Relaxed crystal structures

Mg2Ti7O15 (P21/m), relaxed in r2SCAN:
{"group": "P2_1/m", "cell": {"a": 5.21, "b": 10.002, "c": 10.59, "beta": 96.19}, "sites": [["Mg", "2e", 0.0096, 0.25, 0.3979], ["Mg", "2e", 0.6742, 0.25, 0.0646], ["Ti", "2e", 0.3416, 0.25, 0.7311], ["Ti", "4f", 0.108, 0.5622, 0.3798], ["Ti", "4f", 0.2243, 0.0631, 0.9569], ["Ti", "4f", 0.44, 0.5687, 0.7127], ["O", "2e", 0.0404, 0.25, 0.5964], ["O", "2e", 0.3696, 0.25, 0.9206], ["O", "2e", 0.7033, 0.25, 0.2594], ["O", "4f", 0.0753, 0.6134, 0.9842], ["O", "4f", 0.1497, 0.0673, 0.7709], ["O", "4f", 0.1861, 0.5647, 0.5626], ["O", "4f", 0.2586, 0.1119, 0.3481], ["O", "4f", 0.4138, 0.6181, 0.3176], ["O", "4f", 0.4772, 0.0658, 0.1034]]}

V13Cr3 (Amm2), relaxed in r2SCAN:
{"group": "Amm2", "cell": {"a": 5.902, "b": 8.16, "c": 8.541}, "sites": [["V", "2a", 0, 0, -0.0015], ["V", "2a", 0, 0, 0.4951], ["V", "2b", 0.5, 0, 0], ["V", "4c", 0.2525, 0, 0.7472], ["V", "4d", 0, 0.241, 0.2471], ["V", "4e", 0.5, 0.2407, 0.2482], ["V", "8f", 0.2534, 0.2448, 0.4981], ["Cr", "2b", 0.5, 0, 0.4977], ["Cr", "4c", 0.2517, 0, 0.2478]]}

Fe13Ir3 (P4/mmm), relaxed in r2SCAN:
{"group": "P4/mmm", "cell": {"a": 5.85, "c": 5.826}, "sites": [["Fe", "1a", 0, 0, 0], ["Fe", "2e", 0, 0.5, 0.5], ["Fe", "2f", 0, 0.5, 0], ["Fe", "8r", 0.2472, 0.2472, 0.2471], ["Ir", "1b", 0, 0, 0.5], ["Ir", "1c", 0.5, 0.5, 0], ["Ir", "1d", 0.5, 0.5, 0.5]]}
